Relaxed crystal structures

YIrGa2 (Cmcm), relaxed in PBE:
{"group": "Cmcm", "cell": {"a": 4.303, "b": 10.165, "c": 6.808}, "sites": [["Y", "4c", 0, 0.4197, 0.25], ["Ir", "4c", 0, 0.7058, 0.25], ["Ga", "8f", 0, 0.1375, 0.0539]]}

MgIrGa2 (Fm-3m), relaxed in PBE:
{"group": "Fm-3m", "cell": {"a": 6.27}, "sites": [["Ir", "4a", 0, 0, 0], ["Mg", "4b", 0.5, 0.5, 0.5], ["Ga", "8c", 0.25, 0.25, 0.25]]}

LiIrGa3 (R-3m), relaxed in PBE:
{"group": "R-3m", "cell": {"a": 7.944, "c": 5.402}, "sites": [["Li", "3a", 0, 0, 0], ["Ir", "3b", 0, 0, 0.5], ["Ga", "9e", 0.5, 0, 0]]}

IrGa3 (Pm-3n), relaxed in PBE:
{"group": "Pm-3n", "cell": {"a": 4.959}, "sites": [["Ir", "2a", 0, 0, 0], ["Ga", "6c", 0.25, 0, 0.5]]}

EuIrGa2 (Cmcm), relaxed in PBE:
{"group": "Cmcm", "cell": {"a": 4.137, "b": 10.627, "c": 7.37}, "sites": [["Eu", "4c", 0, 0.4374, 0.25], ["Ir", "4c", 0, 0.7157, 0.25], ["Ga", "8f", 0, 0.1576, 0.0532]]}

LaIrGa2 (Cmcm), no spin, relaxed in PBE:
{"group": "Cmcm", "cell": {"a": 4.256, "b": 10.488, "c": 7.367}, "sites": [["La", "4c", 0, 0.4327, 0.25], ["Ir", "4c", 0, 0.7112, 0.25], ["Ga", "8f", 0, 0.1549, 0.0543]]}

NaLiIr2Ga4 (P4/mmm), relaxed in PBE:
{"group": "P4/mmm", "cell": {"a": 4.362, "c": 6.302}, "sites": [["Ir", "1a", 0, 0, 0], ["Ir", "1d", 0.5, 0.5, 0.5], ["Li", "1c", 0.5, 0.5, 0], ["Na", "1b", 0, 0, 0.5], ["Ga", "4i", 0, 0.5, 0.238]]}

Sc4Ir2Ga3 (P-3m1), relaxed in PBE:
{"group": "P-3m1", "cell": {"a": 4.461, "c": 9.694}, "sites": [["Ga", "1a", 0, 0, 0], ["Sc", "2d", "1/3", "2/3", 0.1122], ["Ir", "2d", "1/3", "2/3", 0.8141], ["Sc", "2c", 0, 0, 0.3167], ["Ga", "2d", "1/3", "2/3", 0.5418]]}

Mg3Ir2Ga3 (P-6m2), relaxed in PBE:
{"group": "P-6m2", "cell": {"a": 4.388, "c": 8.212}, "sites": [["Ir", "1c", "1/3", "2/3", 0], ["Ir", "1f", "2/3", "1/3", 0.5], ["Ga", "1a", 0, 0, 0], ["Mg", "1b", 0, 0, 0.5], ["Ga", "2h", "1/3", "2/3", 0.3315], ["Mg", "2i", "2/3", "1/3", 0.1764]]}

ScMg2Ir2Ga3 (P-6m2), relaxed in PBE:
{"group": "P-6m2", "cell": {"a": 4.454, "c": 8.187}, "sites": [["Ir", "1c", "1/3", "2/3", 0], ["Ir", "1f", "2/3", "1/3", 0.5], ["Ga", "1a", 0, 0, 0], ["Sc", "1b", 0, 0, 0.5], ["Ga", "2h", "1/3", "2/3", 0.324], ["Mg", "2i", "2/3", "1/3", 0.1738]]}

LuMg2Ir2Ga3 (P-6m2), relaxed in PBE:
{"group": "P-6m2", "cell": {"a": 4.543, "c": 8.191}, "sites": [["Ir", "1c", "1/3", "2/3", 0], ["Ir", "1f", "2/3", "1/3", 0.5], ["Ga", "1a", 0, 0, 0], ["Lu", "1b", 0, 0, 0.5], ["Ga", "2h", "1/3", "2/3", 0.3181], ["Mg", "2i", "2/3", "1/3", 0.1731]]}

Sc3Ir2Ga3 (P-6m2), relaxed in PBE:
{"group": "P-6m2", "cell": {"a": 4.509, "c": 8.205}, "sites": [["Ir", "1c", "1/3", "2/3", 0], ["Ir", "1f", "2/3", "1/3", 0.5], ["Ga", "1a", 0, 0, 0], ["Sc", "1b", 0, 0, 0.5], ["Ga", "2h", "1/3", "2/3", 0.3306], ["Sc", "2i", "2/3", "1/3", 0.1733]]}

Lu2ScIr2Ga3 (P-6m2), relaxed in PBE:
{"group": "P-6m2", "cell": {"a": 4.563, "c": 8.511}, "sites": [["Ir", "1c", "1/3", "2/3", 0], ["Ir", "1f", "2/3", "1/3", 0.5], ["Ga", "1a", 0, 0, 0], ["Sc", "1b", 0, 0, 0.5], ["Ga", "2h", "1/3", "2/3", 0.3377], ["Lu", "2i", "2/3", "1/3", 0.1748]]}

LuSc2Ir2Ga3 (P3m1), relaxed in PBE:
{"group": "P3m1", "cell": {"a": 4.535, "c": 8.365}, "sites": [["Ir", "1b", "1/3", "2/3", 0], ["Ir", "1c", "2/3", "1/3", 0.5123], ["Ga", "1a", 0, 0, -0.0036], ["Sc", "1a", 0, 0, 0.516], ["Ga", "1b", "1/3", "2/3", 0.3486], ["Ga", "1b", "1/3", "2/3", 0.6791], ["Lu", "1c", "2/3", "1/3", 0.1789], ["Sc", "1c", "2/3", "1/3", 0.8307]]}
